Relaxed surfaces of La4NiO8 (Cmmm)

Miller indices refer to the conventional cell with roughly a = 5.3 Å, b = 12.7 Å, c = 5.3 Å. A slab's termination, or an adsorbate's site, needn't be the most stable one. Unless it was free, the lattice is the bulk crystal's, which may come from another functional.

A (110) slab (8 La, 2 Ni and 16 O atoms), relaxed in RPBE with the first 12 atoms held:
26
Lattice="5.4015 0 0 0 6.9757 0 0 0 24.2785" pbc="T T F"
La 2.701 1.593 10.32
O 0 1.886 10.443
O 1.281 6.456 10.892
O 4.12 6.456 10.892
O 2.701 3.683 11.196
La 0 4.373 11.485
La 0 0.519 12.793
O 2.701 1.209 13.083
O 1.281 5.411 13.386
O 4.12 5.411 13.386
O 0 3.006 13.836
La 2.701 3.298 13.958
La 0 2.396 8.035
O 2.701 3.2 8.246
O 1.313 0.524 8.402
O 4.089 0.524 8.402
O 0 4.982 9.042
La 2.701 5.317 9.087
Ni 0 6.894 9.61
Ni 0 4.973 14.669
La 2.701 6.55 15.191
O 0 6.885 15.237
O 1.313 4.367 15.877
O 4.089 4.367 15.877
O 2.701 1.691 16.033
La 0 2.495 16.243

A (110) slab (8 La, 2 Ni and 16 O atoms), relaxed in RPBE with the first 14 atoms held:
26
Lattice="5.4015 0 0 0 6.9757 0 0 0 24.2785" pbc="T T F"
La 0 2.396 6.785
O 2.701 3.2 6.996
O 1.313 0.524 7.152
O 4.089 0.524 7.152
O 0 4.982 7.792
La 2.701 5.317 7.837
Ni 0 6.894 8.36
La 2.701 1.593 9.07
O 0 1.886 9.193
O 1.281 6.456 9.642
O 4.12 6.456 9.642
O 2.701 3.683 9.946
La 0 4.373 10.235
La 0 0.519 11.543
O 2.701 1.174 11.833
O 1.278 5.407 12.176
O 4.124 5.407 12.176
O 0 2.893 12.678
La 2.701 3.297 12.738
Ni 0 4.991 13.469
La 2.701 6.557 13.953
O 0 6.873 14.012
O 1.315 4.384 14.663
O 4.087 4.384 14.663
O 2.701 1.709 14.784
La 0 2.493 15.022

A (110) slab with H added as an adsorbate (1 H, 8 La, 2 Ni and 16 O atoms, net moment 1 μB), relaxed in RPBE with the first 14 atoms held:
27
Lattice="5.4015 0 0 0 6.9757 0 0 0 24.2785" pbc="T T F"
La 0 2.396 6.785
O 2.701 3.2 6.996
O 1.313 0.524 7.152
O 4.089 0.524 7.152
O 0 4.982 7.792
La 2.701 5.317 7.837
Ni 0 6.894 8.36
La 2.701 1.593 9.07
O 0 1.886 9.193
O 1.281 6.456 9.642
O 4.12 6.456 9.642
O 2.701 3.683 9.946
La 0 4.373 10.235
La 0 0.519 11.543
O 2.777 1.152 11.784
O 1.247 5.413 12.145
O 4.116 5.376 12.305
O 0.058 2.791 12.561
La 2.738 3.319 12.56
Ni 0.085 5.033 13.538
La 2.708 6.675 13.853
O 0.095 0.195 14.037
O 1.583 4.453 14.544
O 2.569 1.813 14.718
La 0.329 2.348 14.943
H 3.386 4.297 15.065
O 4.355 4.481 15.095

A (110) slab with H added as an adsorbate (1 H, 8 La, 2 Ni and 16 O atoms, net moment 1 μB), relaxed in RPBE with the first 14 atoms held:
27
Lattice="5.4015 0 0 0 6.9757 0 0 0 24.2785" pbc="T T F"
La 0 2.396 6.785
O 2.701 3.2 6.996
O 1.313 0.524 7.152
O 4.089 0.524 7.152
O 0 4.982 7.792
La 2.701 5.317 7.837
Ni 0 6.894 8.36
La 2.701 1.593 9.07
O 0 1.886 9.193
O 1.281 6.456 9.642
O 4.12 6.456 9.642
O 2.701 3.683 9.946
La 0 4.373 10.235
La 0 0.519 11.543
O 2.699 1.12 12.028
O 1.29 5.424 12.175
O 4.11 5.425 12.175
O 5.4 2.825 12.41
La 2.7 3.368 12.549
Ni 5.4 4.883 13.417
La 2.699 6.501 13.903
O 0.002 0.248 14.054
O 1.367 4.259 14.554
O 4.033 4.261 14.554
La 5.401 2.366 14.929
O 2.704 1.736 15.225
H 2.703 2.711 15.331

A (110) slab (8 La, 2 Ni and 16 O atoms), relaxed in RPBE with the first 14 atoms held:
26
Lattice="5.4015 0 0 0 6.9757 0 0 0 24.2785" pbc="T T F"
La 0 2.396 6.785
O 2.701 3.2 6.996
O 1.313 0.524 7.152
O 4.089 0.524 7.152
O 0 4.982 7.792
La 2.701 5.317 7.837
Ni 0 6.894 8.36
La 2.701 1.593 9.07
O 0 1.886 9.193
O 1.281 6.456 9.642
O 4.12 6.456 9.642
O 2.701 3.683 9.946
La 0 4.373 10.235
La 0 0.519 11.543
O 2.382 1.18 11.872
O 1.233 5.346 12.146
O 4.066 5.456 12.18
O 5.251 2.954 12.67
La 2.624 3.313 12.723
Ni 5.351 4.963 13.448
La 2.659 6.523 13.952
O 0.062 6.844 13.997
O 1.262 4.315 14.625
O 4.004 4.469 14.665
O 3.046 1.683 14.802
La 5.153 2.485 15.065
